Relaxed structures from a DFT study of an adatom of K on free-standing monolayer 1T-SnS2

They can include metastable forms and reference structures, such as a clean host or a free molecule. Learned potentials proposed many of the starting structures, and made any amorphous part.

A slab (KS72Sn36, net moment 1 μB), relaxed in HSE06:
109
Lattice="21.9573 0 0 -10.9787 19.0156 0 0 0 19" pbc="T T F"
S 1.829 1.063 6.862
S 5.516 1.073 6.852
S 9.145 1.062 6.861
S 12.812 1.063 6.861
S 16.441 1.074 6.851
S 20.13 1.063 6.861
S 0 4.21 6.874
S 3.662 4.226 6.869
S 7.322 4.221 6.862
S 10.979 4.226 6.862
S 14.636 4.221 6.864
S 18.296 4.227 6.87
S -1.837 7.398 6.873
S 1.837 7.398 6.871
S 5.481 7.399 6.866
S 9.156 7.395 6.862
S 12.803 7.395 6.864
S 16.476 7.4 6.87
S 10.98 10.533 6.852
S -3.66 10.556 6.872
S -0.001 10.564 6.871
S 3.66 10.556 6.868
S 7.321 10.562 6.866
S 14.638 10.562 6.869
S -5.503 13.742 6.872
S -1.824 13.738 6.869
S 1.823 13.738 6.867
S 5.504 13.743 6.869
S 9.145 13.732 6.858
S 12.815 13.732 6.86
S -7.315 16.9 6.861
S -3.658 16.906 6.866
S 0 16.894 6.865
S 3.658 16.906 6.865
S 7.315 16.9 6.858
S 10.98 16.904 6.859
Sn 0 0.018 8.28
Sn 3.695 0.021 8.293
Sn 7.332 0.004 8.314
Sn 10.979 0.001 8.315
Sn 14.625 0.004 8.313
Sn 18.262 0.021 8.291
Sn -1.836 3.18 8.321
Sn 1.837 3.18 8.32
Sn 5.499 3.179 8.314
Sn 9.152 3.172 8.314
Sn 12.805 3.172 8.315
Sn 16.458 3.18 8.316
Sn -3.66 6.343 8.323
Sn 0 6.342 8.324
Sn 3.661 6.343 8.32
Sn 7.32 6.339 8.316
Sn 10.979 6.335 8.315
Sn 14.638 6.339 8.319
Sn -5.486 9.505 8.322
Sn -1.828 9.509 8.323
Sn 1.829 9.509 8.32
Sn 5.487 9.506 8.317
Sn 9.145 9.495 8.314
Sn 12.812 9.495 8.315
Sn 10.979 12.636 8.292
Sn -7.313 12.667 8.319
Sn -3.656 12.676 8.322
Sn 0 12.676 8.319
Sn 3.657 12.676 8.318
Sn 7.314 12.667 8.315
Sn -9.134 15.838 8.279
Sn -5.477 15.848 8.318
Sn -1.826 15.846 8.317
Sn 1.826 15.846 8.316
Sn 5.478 15.848 8.316
Sn 9.134 15.838 8.276
S 0 2.097 9.764
S 3.663 2.12 9.767
S 7.319 2.113 9.766
S 10.979 2.122 9.768
S 14.638 2.113 9.766
S 18.295 2.12 9.768
S -1.838 5.274 9.778
S 1.839 5.275 9.777
S 5.482 5.278 9.771
S 9.157 5.278 9.769
S 12.8 5.278 9.77
S 16.475 5.277 9.774
S -3.658 8.453 9.776
S 0.001 8.46 9.776
S 3.659 8.453 9.772
S 7.32 8.461 9.77
S 10.978 8.452 9.767
S 14.637 8.461 9.774
S -5.5 11.618 9.776
S -1.822 11.618 9.775
S 1.824 11.618 9.773
S 5.501 11.618 9.772
S 9.144 11.615 9.765
S 12.813 11.616 9.767
S -7.332 14.798 9.762
S -3.661 14.802 9.774
S 0 14.79 9.771
S 3.662 14.802 9.772
S 7.333 14.799 9.76
S 10.979 14.813 9.755
S -9.168 17.948 9.757
S 9.168 17.948 9.755
S -5.481 17.958 9.766
S -1.837 17.956 9.77
S 1.838 17.956 9.769
S 5.482 17.958 9.765
K 10.972 16.904 12.149

A slab (KS72Sn36, charge -1), relaxed in r2SCAN+rVV10:
109
Lattice="21.931 0 0 -10.9655 18.9928 0 0 0 19" pbc="T T F"
S 1.841 1.037 6.914
S 9.147 1.038 6.94
S 16.425 1.047 6.919
S 5.51 1.07 6.917
S 12.787 1.056 6.943
S 20.085 1.061 6.921
S -0.021 4.232 6.947
S 3.676 4.239 6.942
S 7.301 4.237 6.94
S 10.982 4.23 6.941
S 14.6 4.236 6.941
S 18.291 4.236 6.942
S 9.136 7.38 6.944
S 12.796 7.361 6.942
S 10.947 10.535 6.921
S 7.323 10.559 6.948
S 14.642 10.557 6.944
S -5.484 13.693 6.949
S 9.138 13.67 6.921
S 12.79 13.698 6.923
S -7.319 16.902 6.915
S -3.629 16.89 6.943
S 3.668 16.889 6.947
S 7.27 16.905 6.919
S 10.996 16.899 6.9
S -1.826 7.369 6.958
S 1.827 7.388 6.961
S 5.48 7.371 6.954
S 16.449 7.386 6.952
S -3.669 10.561 6.959
S 0.016 10.56 6.964
S 3.637 10.562 6.963
S -1.826 13.715 6.962
S 1.828 13.695 6.963
S 5.481 13.715 6.956
S -0.015 16.887 6.954
Sn -0.001 0.017 8.34
Sn -9.124 15.818 8.343
Sn 9.122 15.818 8.345
Sn 3.695 0.022 8.361
Sn 7.325 0.003 8.404
Sn 10.967 0 8.418
Sn 14.607 0.003 8.405
Sn 18.238 0.019 8.369
Sn -1.834 3.175 8.408
Sn 1.834 3.174 8.406
Sn 5.493 3.176 8.403
Sn 9.142 3.167 8.41
Sn 12.791 3.167 8.412
Sn 16.439 3.174 8.405
Sn -3.656 6.334 8.421
Sn 0.001 6.334 8.427
Sn 3.656 6.335 8.423
Sn 7.311 6.331 8.419
Sn 10.966 6.328 8.413
Sn 14.621 6.331 8.417
Sn -5.48 9.493 8.421
Sn -1.826 9.496 8.43
Sn 1.827 9.497 8.433
Sn 5.481 9.495 8.427
Sn 9.134 9.483 8.407
Sn 12.796 9.484 8.407
Sn 10.963 12.619 8.37
Sn -7.305 12.651 8.41
Sn -3.652 12.66 8.428
Sn 0 12.66 8.433
Sn 3.652 12.66 8.433
Sn 7.305 12.653 8.414
Sn -5.472 15.828 8.407
Sn -1.824 15.825 8.423
Sn 1.825 15.826 8.427
Sn 5.473 15.826 8.413
S 10.997 14.758 9.843
S -9.139 17.937 9.832
S 9.142 17.972 9.842
S -0.02 2.071 9.863
S 3.679 2.086 9.866
S 7.294 2.101 9.875
S 10.982 2.104 9.884
S 14.605 2.099 9.879
S 18.294 2.085 9.868
S -1.829 5.267 9.89
S 1.83 5.287 9.892
S 5.482 5.272 9.886
S 9.14 5.292 9.884
S 12.793 5.275 9.883
S 16.448 5.29 9.887
S -3.672 8.431 9.896
S 0.014 8.43 9.902
S 3.641 8.429 9.901
S 7.332 8.433 9.892
S 10.948 8.433 9.88
S 14.633 8.433 9.888
S -5.491 11.609 9.891
S -1.83 11.624 9.903
S 1.828 11.607 9.904
S 5.492 11.631 9.899
S 9.149 11.609 9.87
S 12.781 11.634 9.87
S -7.354 14.774 9.865
S -3.644 14.768 9.893
S -0.017 14.765 9.901
S 3.681 14.767 9.898
S 7.302 14.767 9.875
S -1.83 17.939 9.886
S 5.491 17.945 9.868
S -5.492 17.971 9.867
S 1.832 17.96 9.891
K 10.958 16.879 12.1

A slab (KS72Sn36, charge -1), relaxed in HSE06:
109
Lattice="21.9573 0 0 -10.9787 19.0156 0 0 0 19" pbc="T T F"
S 1.898 1.096 6.91
S 20.059 1.096 6.911
S 10.978 16.825 6.911
S 5.496 1.08 6.962
S 9.173 1.069 6.993
S 12.785 1.069 6.994
S 16.462 1.079 6.964
S 0 4.23 6.966
S 3.682 4.22 6.963
S 7.334 4.234 6.99
S 10.979 4.213 6.999
S 14.624 4.234 6.99
S 18.276 4.22 6.963
S -1.813 7.411 6.988
S 1.814 7.411 6.988
S 5.512 7.41 6.994
S 9.138 7.402 6.999
S 12.82 7.402 6.999
S 16.446 7.41 6.993
S 7.318 10.538 6.994
S 10.979 10.548 6.989
S 14.64 10.538 6.993
S -3.659 10.564 7.001
S 0.001 10.55 7.002
S 3.66 10.564 7.001
S -5.467 13.74 6.987
S -1.841 13.741 7.002
S 1.843 13.741 7.002
S 5.467 13.74 6.989
S 9.166 13.717 6.963
S 12.792 13.717 6.962
S -7.315 16.901 6.965
S -3.653 16.881 6.987
S 0.001 16.904 7.001
S 3.655 16.881 6.989
S 7.316 16.901 6.967
Sn 0 0.001 8.264
Sn 3.686 0.013 8.384
Sn 7.328 0.001 8.437
Sn 14.63 0.001 8.438
Sn 18.272 0.012 8.386
Sn 1.854 3.186 8.386
Sn 5.507 3.179 8.429
Sn 16.451 3.18 8.429
Sn 20.104 3.187 8.386
Sn -3.665 6.346 8.438
Sn 0.001 6.345 8.434
Sn 3.665 6.346 8.438
Sn -7.315 12.669 8.437
Sn 7.316 12.669 8.438
Sn 10.979 12.657 8.428
Sn -5.484 15.844 8.433
Sn 5.485 15.843 8.435
Sn 9.147 15.818 8.386
Sn 12.812 15.818 8.385
Sn 10.979 0 8.452
Sn 9.153 3.171 8.451
Sn 12.804 3.171 8.451
Sn 7.323 6.342 8.451
Sn 10.979 6.339 8.457
Sn 14.635 6.342 8.451
Sn -5.489 9.508 8.451
Sn -1.83 9.509 8.451
Sn 1.83 9.509 8.452
Sn 5.49 9.508 8.452
Sn 9.148 9.503 8.451
Sn 12.81 9.503 8.451
Sn -3.658 12.677 8.451
Sn 0 12.677 8.457
Sn 3.659 12.676 8.452
Sn -1.828 15.846 8.451
Sn 1.829 15.846 8.452
S 0.001 2.139 9.828
S -9.125 17.945 9.827
S 9.126 17.946 9.829
S 3.649 2.107 9.86
S 7.315 2.134 9.897
S 10.979 2.112 9.907
S 14.643 2.135 9.897
S 18.309 2.107 9.86
S -1.812 5.256 9.878
S 1.812 5.256 9.878
S 5.506 5.267 9.898
S 9.134 5.273 9.908
S 12.824 5.273 9.908
S 16.452 5.267 9.897
S 0 8.445 9.902
S -3.66 8.466 9.905
S 3.66 8.466 9.905
S 7.319 8.452 9.907
S 10.979 8.469 9.908
S 14.639 8.452 9.906
S -5.477 11.613 9.904
S -1.845 11.612 9.909
S 1.845 11.612 9.91
S 5.478 11.613 9.905
S 9.17 11.614 9.897
S 12.788 11.614 9.897
S -7.333 14.818 9.877
S -3.665 14.794 9.901
S 0 14.808 9.91
S 3.665 14.793 9.902
S 7.334 14.818 9.878
S 10.979 14.802 9.86
S -5.52 17.957 9.877
S -1.817 17.953 9.904
S 1.817 17.953 9.905
S 5.521 17.958 9.878
K 0.007 -0.001 12.09

A slab (KS72Sn36, charge -2, net moment 1 μB), relaxed in r2SCAN+rVV10:
109
Lattice="21.931 0 0 -10.9655 18.9928 0 0 0 19" pbc="T T F"
S 1.886 1.078 6.93
S 20.046 1.094 6.937
S 10.978 16.817 6.934
S 5.492 1.08 6.984
S 9.155 1.058 7.004
S 12.774 1.069 7.005
S 16.441 1.068 6.981
S -0.013 4.224 6.981
S 3.689 4.22 6.98
S 7.312 4.229 7.005
S 10.973 4.212 7.009
S 14.6 4.229 7.004
S 18.265 4.22 6.982
S -1.817 7.39 6.993
S 1.817 7.399 6.993
S 5.5 7.391 7.002
S 9.129 7.396 7.01
S 12.802 7.386 7.008
S 16.431 7.401 7.005
S 0.007 10.541 6.995
S 7.318 10.533 7.003
S 10.957 10.541 7.005
S 14.629 10.534 7.005
S -3.666 10.553 7.002
S 3.649 10.552 6.999
S -5.471 13.715 6.996
S -1.839 13.727 6.998
S 1.838 13.717 6.994
S 5.469 13.726 6.995
S 9.151 13.692 6.981
S 12.78 13.702 6.984
S -7.32 16.883 6.985
S -3.644 16.871 6.996
S -0.009 16.887 7.001
S 3.662 16.87 6.995
S 7.298 16.884 6.983
Sn 0.002 -0.001 8.304
Sn 3.685 0.011 8.424
Sn 18.247 0.01 8.423
Sn 1.853 3.185 8.419
Sn 20.08 3.186 8.424
Sn 9.134 15.796 8.424
Sn 12.798 15.795 8.425
Sn 7.322 -0.001 8.471
Sn 10.966 -0.001 8.476
Sn 14.61 0 8.468
Sn 5.501 3.176 8.467
Sn 9.143 3.167 8.481
Sn 12.788 3.168 8.48
Sn 16.431 3.176 8.467
Sn -3.66 6.341 8.469
Sn 0.001 6.339 8.459
Sn 3.66 6.341 8.468
Sn 7.315 6.336 8.479
Sn 10.966 6.332 8.483
Sn 14.617 6.335 8.48
Sn -5.482 9.498 8.477
Sn -1.827 9.5 8.468
Sn 1.827 9.499 8.465
Sn 5.482 9.497 8.475
Sn 9.137 9.492 8.481
Sn 12.794 9.492 8.481
Sn 10.965 12.641 8.468
Sn -7.305 12.653 8.472
Sn -3.653 12.662 8.469
Sn 0 12.662 8.465
Sn 3.652 12.66 8.467
Sn 7.305 12.652 8.468
Sn -5.477 15.824 8.464
Sn -1.825 15.826 8.469
Sn 1.826 15.826 8.468
Sn 5.477 15.822 8.462
S -0.008 2.134 9.881
S 3.655 2.102 9.916
S 7.3 2.124 9.948
S 14.613 2.123 9.948
S 18.3 2.101 9.917
S -1.812 5.252 9.926
S 1.815 5.264 9.927
S 5.495 5.264 9.945
S 16.438 5.275 9.949
S 0.01 8.437 9.938
S -3.66 8.454 9.947
S 3.645 8.454 9.945
S -5.468 11.598 9.947
S -1.836 11.608 9.942
S 1.837 11.598 9.939
S 5.47 11.607 9.946
S 9.15 11.598 9.948
S -7.331 14.792 9.932
S -3.647 14.772 9.941
S -0.007 14.781 9.941
S 3.666 14.771 9.939
S 7.31 14.791 9.929
S 10.977 14.784 9.919
S -9.117 17.921 9.882
S -5.505 17.943 9.931
S -1.815 17.925 9.946
S 1.818 17.935 9.947
S 5.507 17.931 9.927
S 9.118 17.933 9.883
S 10.975 2.106 9.951
S 9.127 5.277 9.955
S 12.805 5.266 9.953
S 7.316 8.441 9.952
S 14.632 8.441 9.952
S 10.957 8.452 9.955
S 12.779 11.607 9.951
K -0.004 0.006 12.07

A slab (KS72Sn36, charge -1), relaxed in HSE06:
109
Lattice="21.9573 0 0 -10.9787 19.0156 0 0 0 19" pbc="T T F"
S 2.053 1.185 6.957
S 19.904 1.187 6.956
S 10.98 16.644 6.956
S 5.537 1.07 7.089
S 9.168 1.063 7.108
S 12.789 1.063 7.109
S 16.419 1.07 7.089
S 7.335 4.235 7.111
S 10.978 4.226 7.12
S 14.621 4.235 7.112
S 0 4.254 7.055
S 3.695 4.26 7.088
S 18.261 4.261 7.089
S -1.829 7.418 7.085
S 1.828 7.418 7.084
S 5.504 7.409 7.107
S 9.149 7.395 7.119
S 12.808 7.395 7.12
S 16.452 7.409 7.108
S 7.315 10.544 7.108
S 10.978 10.545 7.111
S 14.642 10.544 7.108
S -3.66 10.564 7.099
S 0 10.569 7.097
S 3.661 10.564 7.099
S -5.469 13.723 7.085
S -1.826 13.731 7.097
S 1.826 13.732 7.098
S 5.469 13.724 7.086
S 9.137 13.685 7.089
S 12.82 13.685 7.089
S -7.295 16.889 7.055
S -3.64 16.89 7.085
S 0 16.904 7.1
S 3.641 16.89 7.086
S 7.295 16.889 7.056
Sn 0 0 8.269
Sn 3.672 0.01 8.494
Sn 7.329 0 8.546
Sn 14.628 0 8.547
Sn 18.285 0.011 8.493
Sn 1.844 3.175 8.494
Sn 20.112 3.176 8.493
Sn -3.665 6.348 8.546
Sn 0 6.336 8.523
Sn 3.664 6.347 8.545
Sn -1.829 9.507 8.543
Sn 1.829 9.507 8.543
Sn -7.314 12.668 8.546
Sn -3.66 12.678 8.544
Sn 0 12.677 8.548
Sn 3.66 12.679 8.544
Sn 7.314 12.668 8.546
Sn -5.492 15.848 8.524
Sn -1.831 15.847 8.544
Sn 1.831 15.847 8.544
Sn 5.493 15.849 8.525
Sn 9.152 15.83 8.493
Sn 12.806 15.829 8.493
Sn 10.978 0 8.559
Sn 5.496 3.173 8.552
Sn 9.15 3.17 8.57
Sn 12.807 3.17 8.57
Sn 16.46 3.174 8.552
Sn 7.32 6.339 8.569
Sn 10.978 6.338 8.572
Sn 14.637 6.34 8.57
Sn -5.489 9.508 8.558
Sn 5.489 9.508 8.558
Sn 9.148 9.506 8.569
Sn 12.808 9.506 8.57
Sn 10.978 12.668 8.552
S 3.666 2.117 9.982
S 7.327 2.125 10.012
S 10.978 2.112 10.019
S 14.629 2.126 10.013
S 18.291 2.117 9.982
S -0.001 2.309 9.982
S -1.839 5.291 9.969
S 1.839 5.291 9.969
S 5.504 5.284 10.012
S 9.15 5.283 10.021
S 12.806 5.284 10.021
S 16.452 5.284 10.013
S 10.978 8.449 10.021
S -3.662 8.462 10.003
S 0 8.45 9.99
S 3.661 8.461 10.002
S 7.318 8.452 10.018
S 14.639 8.452 10.019
S -5.482 11.614 10.003
S -1.832 11.62 9.997
S 1.832 11.619 9.997
S 5.482 11.614 10.003
S 9.155 11.607 10.013
S 12.802 11.607 10.013
S -7.316 14.777 9.969
S -3.661 14.791 9.991
S 0 14.792 9.998
S 3.661 14.791 9.992
S 7.317 14.778 9.969
S 10.979 14.782 9.982
S -8.98 17.86 9.982
S 8.981 17.862 9.982
S -5.477 17.963 9.969
S -1.821 17.956 10.003
S 1.82 17.956 10.004
S 5.478 17.964 9.97
K 0.001 0.001 12.044

A slab (KS72Sn36, net moment 1 μB), relaxed in HSE06:
109
Lattice="21.9573 0 0 -10.9787 19.0156 0 0 0 19" pbc="T T F"
S 1.869 1.08 6.864
S 5.496 1.072 6.893
S 9.162 1.062 6.909
S 12.797 1.063 6.909
S 16.463 1.073 6.891
S 20.091 1.081 6.863
S 0.001 4.223 6.912
S 3.676 4.226 6.897
S 7.329 4.233 6.905
S 10.98 4.22 6.909
S 14.63 4.234 6.907
S 18.283 4.227 6.899
S -1.82 7.402 6.926
S 1.82 7.401 6.923
S 5.5 7.404 6.915
S 9.144 7.399 6.911
S 12.817 7.4 6.914
S 16.46 7.405 6.921
S -3.658 10.564 6.932
S 0 10.556 6.933
S 3.659 10.564 6.926
S 7.318 10.55 6.912
S 10.981 10.552 6.907
S 14.642 10.551 6.919
S -5.479 13.738 6.921
S -1.836 13.736 6.93
S 1.836 13.736 6.926
S 5.48 13.738 6.913
S 9.16 13.72 6.892
S 12.801 13.72 6.895
S -7.322 16.906 6.907
S -3.659 16.891 6.916
S 0 16.902 6.92
S 3.66 16.892 6.912
S 7.325 16.906 6.902
S 10.981 16.859 6.861
Sn 0.001 0 8.227
Sn 3.688 0.013 8.325
Sn 18.271 0.013 8.322
Sn 1.855 3.187 8.329
Sn 20.104 3.187 8.329
Sn 9.147 15.817 8.322
Sn 12.812 15.817 8.325
Sn 7.331 0.002 8.359
Sn 10.98 0.001 8.365
Sn 14.629 0.002 8.356
Sn 5.509 3.181 8.35
Sn 9.155 3.172 8.361
Sn 12.804 3.172 8.361
Sn 16.45 3.181 8.351
Sn -3.665 6.348 8.37
Sn 0.001 6.347 8.373
Sn 3.667 6.348 8.366
Sn 7.325 6.343 8.364
Sn 10.98 6.339 8.364
Sn 14.634 6.343 8.368
Sn -5.489 9.508 8.378
Sn -1.829 9.511 8.385
Sn 1.831 9.511 8.381
Sn 5.491 9.508 8.371
Sn 9.149 9.503 8.364
Sn 12.81 9.503 8.367
Sn -7.314 12.668 8.366
Sn -3.657 12.676 8.381
Sn 0.001 12.678 8.383
Sn 3.659 12.676 8.374
Sn 7.316 12.668 8.359
Sn 10.98 12.656 8.35
Sn -5.482 15.843 8.366
Sn -1.827 15.846 8.374
Sn 1.829 15.846 8.371
Sn 5.484 15.843 8.359
S 0.001 2.108 9.77
S 3.653 2.108 9.793
S 7.318 2.125 9.812
S 10.98 2.114 9.816
S 14.642 2.124 9.811
S 18.306 2.107 9.792
S -1.82 5.261 9.814
S 1.823 5.261 9.813
S 5.5 5.273 9.815
S 9.142 5.277 9.816
S 12.816 5.277 9.818
S 16.459 5.272 9.818
S 0.002 8.446 9.834
S -3.66 8.457 9.834
S 3.663 8.458 9.828
S 7.321 8.451 9.82
S 10.979 8.46 9.818
S 14.637 8.451 9.825
S -5.485 11.619 9.831
S -1.837 11.618 9.838
S 1.841 11.618 9.834
S 5.487 11.619 9.823
S 9.161 11.619 9.813
S 12.796 11.619 9.816
S -7.332 14.809 9.809
S -3.663 14.795 9.828
S 0.002 14.802 9.831
S 3.666 14.795 9.822
S 7.333 14.809 9.803
S 10.979 14.801 9.79
S -9.152 17.962 9.767
S -5.51 17.963 9.807
S -1.823 17.959 9.821
S 1.826 17.958 9.819
S 5.512 17.962 9.802
S 9.153 17.961 9.765
K 10.976 19.013 12.139

A slab (KS72Sn36, charge +1), relaxed in rev-vdW-DF2:
109
Lattice="22.0974 0 0 -11.0487 19.1369 0 0 0 19" pbc="T T F"
S 1.857 1.072 6.782
S 5.536 1.072 6.795
S 9.21 1.064 6.806
S 12.888 1.064 6.807
S 16.562 1.072 6.797
S 20.24 1.072 6.784
S 0 4.242 6.811
S 3.696 4.258 6.796
S 7.374 4.257 6.8
S 11.049 4.254 6.804
S 14.724 4.257 6.802
S 18.401 4.258 6.797
S -1.841 7.439 6.812
S 1.841 7.439 6.812
S 5.527 7.444 6.806
S 9.209 7.441 6.804
S 12.889 7.441 6.804
S 16.571 7.444 6.807
S -3.683 10.631 6.813
S 0 10.63 6.816
S 3.683 10.632 6.813
S 7.366 10.628 6.806
S 11.049 10.622 6.8
S 14.732 10.628 6.806
S -5.527 13.823 6.811
S -1.842 13.822 6.815
S 1.842 13.822 6.816
S 5.527 13.823 6.812
S 9.209 13.807 6.796
S 12.889 13.807 6.795
S -7.375 17.016 6.81
S -3.686 17.012 6.811
S 0 17.011 6.813
S 3.686 17.012 6.812
S 7.376 17.016 6.811
S 11.049 16.992 6.783
Sn 0 0 8.196
Sn 3.71 0.011 8.266
Sn 7.378 0.002 8.289
Sn 11.049 0 8.295
Sn 14.72 0.002 8.291
Sn 18.387 0.012 8.268
Sn 1.865 3.208 8.266
Sn 5.544 3.201 8.281
Sn 9.213 3.192 8.29
Sn 12.885 3.192 8.29
Sn 16.554 3.2 8.283
Sn 20.233 3.207 8.268
Sn -3.69 6.388 8.291
Sn 0 6.387 8.295
Sn 3.691 6.388 8.29
Sn 7.372 6.383 8.289
Sn 11.049 6.379 8.291
Sn 14.726 6.382 8.291
Sn -5.524 9.568 8.295
Sn -1.841 9.572 8.298
Sn 1.842 9.571 8.298
Sn 5.525 9.568 8.294
Sn 9.207 9.562 8.289
Sn 12.891 9.562 8.289
Sn -7.361 12.746 8.289
Sn 7.361 12.747 8.29
Sn 11.049 12.736 8.281
Sn -3.68 12.756 8.298
Sn 0 12.758 8.301
Sn 3.68 12.756 8.298
Sn -5.517 15.943 8.294
Sn -1.838 15.946 8.298
Sn 1.839 15.946 8.299
Sn 5.517 15.943 8.295
Sn 9.204 15.918 8.267
Sn 12.894 15.917 8.266
S 0.001 2.105 9.746
S -9.226 18.085 9.746
S 9.227 18.085 9.746
S 3.677 2.123 9.762
S 7.363 2.127 9.774
S 11.049 2.127 9.779
S 14.734 2.127 9.776
S 18.421 2.123 9.764
S -1.842 5.304 9.773
S 1.842 5.304 9.772
S 5.524 5.313 9.774
S 9.207 5.316 9.777
S 12.89 5.316 9.777
S 16.574 5.313 9.776
S -3.683 8.503 9.783
S 0 8.502 9.785
S 3.683 8.503 9.782
S 7.366 8.505 9.779
S 11.049 8.506 9.777
S 14.731 8.505 9.779
S -5.526 11.696 9.782
S -1.842 11.694 9.786
S 1.842 11.694 9.787
S 5.526 11.696 9.782
S 9.21 11.697 9.774
S 12.888 11.697 9.774
S -7.376 14.889 9.772
S -3.686 14.886 9.784
S 0 14.885 9.786
S 3.686 14.886 9.785
S 7.376 14.889 9.773
S 11.049 14.892 9.763
S -5.534 18.08 9.772
S -1.844 18.075 9.782
S 1.843 18.074 9.783
S 5.534 18.08 9.773
K -0.002 0.018 12.217

A slab (KS72Sn36, net moment 1 μB), relaxed in rev-vdW-DF2:
109
Lattice="22.0974 0 0 -11.0487 19.1369 0 0 0 19" pbc="T T F"
S 1.844 1.078 6.847
S 20.253 1.077 6.846
S 12.9 13.812 6.847
S -7.352 17.006 6.847
S 7.352 17.004 6.85
S 11.047 17.01 6.835
S 5.562 1.085 6.86
S 9.209 1.073 6.893
S 12.889 1.071 6.893
S 16.535 1.085 6.86
S 0.001 4.244 6.881
S 7.374 4.25 6.893
S 14.724 4.248 6.89
S 3.69 4.26 6.885
S 11.047 4.252 6.898
S 18.406 4.259 6.881
S 5.517 7.449 6.901
S 9.213 7.438 6.893
S 12.882 7.439 6.89
S 16.58 7.447 6.894
S -1.849 7.451 6.899
S 1.85 7.451 6.903
S -3.679 10.621 6.9
S 0 10.632 6.911
S 3.681 10.621 6.906
S 7.361 10.622 6.888
S 11.048 10.589 6.861
S 14.733 10.622 6.882
S -5.532 13.827 6.882
S -1.83 13.825 6.903
S 1.831 13.826 6.905
S 5.531 13.826 6.887
S 9.195 13.813 6.851
S -3.673 17.013 6.885
S 0.001 17.002 6.9
S 3.672 17.012 6.888
Sn 0 0.019 8.288
Sn 3.72 0.022 8.314
Sn 18.377 0.022 8.315
Sn 11.048 12.715 8.316
Sn -9.191 15.939 8.288
Sn 9.191 15.939 8.292
Sn 7.38 0.005 8.368
Sn 11.049 0.001 8.387
Sn 14.717 0.004 8.369
Sn -1.849 3.201 8.353
Sn 1.849 3.2 8.356
Sn 5.535 3.2 8.368
Sn 9.211 3.192 8.386
Sn 12.887 3.192 8.384
Sn 16.563 3.2 8.365
Sn -3.684 6.383 8.379
Sn 0 6.383 8.382
Sn 3.684 6.383 8.385
Sn 7.366 6.379 8.387
Sn 11.049 6.375 8.384
Sn 14.731 6.379 8.381
Sn -5.522 9.566 8.379
Sn -1.841 9.569 8.392
Sn 1.84 9.569 8.396
Sn 5.521 9.566 8.387
Sn 9.203 9.555 8.37
Sn 12.894 9.555 8.366
Sn -7.36 12.747 8.355
Sn 7.36 12.747 8.361
Sn -3.68 12.757 8.383
Sn 0 12.757 8.396
Sn 3.68 12.756 8.388
Sn -5.512 15.949 8.356
Sn -1.838 15.947 8.384
Sn 1.837 15.947 8.387
Sn 5.511 15.949 8.36
S 0 2.102 9.823
S 3.681 2.127 9.838
S 18.416 2.128 9.836
S 9.208 11.697 9.841
S 12.892 11.696 9.837
S -7.387 14.898 9.824
S 7.389 14.899 9.828
S 11.05 14.908 9.801
S -9.226 18.063 9.798
S -5.526 18.072 9.838
S 5.526 18.074 9.84
S 9.228 18.062 9.801
S 7.361 2.125 9.861
S 11.049 2.137 9.874
S 14.738 2.126 9.859
S -1.85 5.3 9.862
S 1.849 5.298 9.865
S 5.515 5.306 9.87
S 9.216 5.311 9.875
S 12.884 5.312 9.872
S 16.583 5.306 9.865
S -3.685 8.505 9.872
S -0.002 8.51 9.88
S 3.684 8.505 9.879
S 7.369 8.519 9.872
S 11.051 8.512 9.86
S 14.728 8.519 9.865
S -5.543 11.695 9.863
S -1.838 11.691 9.88
S 1.836 11.692 9.883
S 5.543 11.695 9.87
S -3.695 14.901 9.865
S 0 14.887 9.878
S 3.692 14.901 9.869
S -1.855 18.071 9.87
S 1.855 18.071 9.871
K 11.034 17.021 12.165
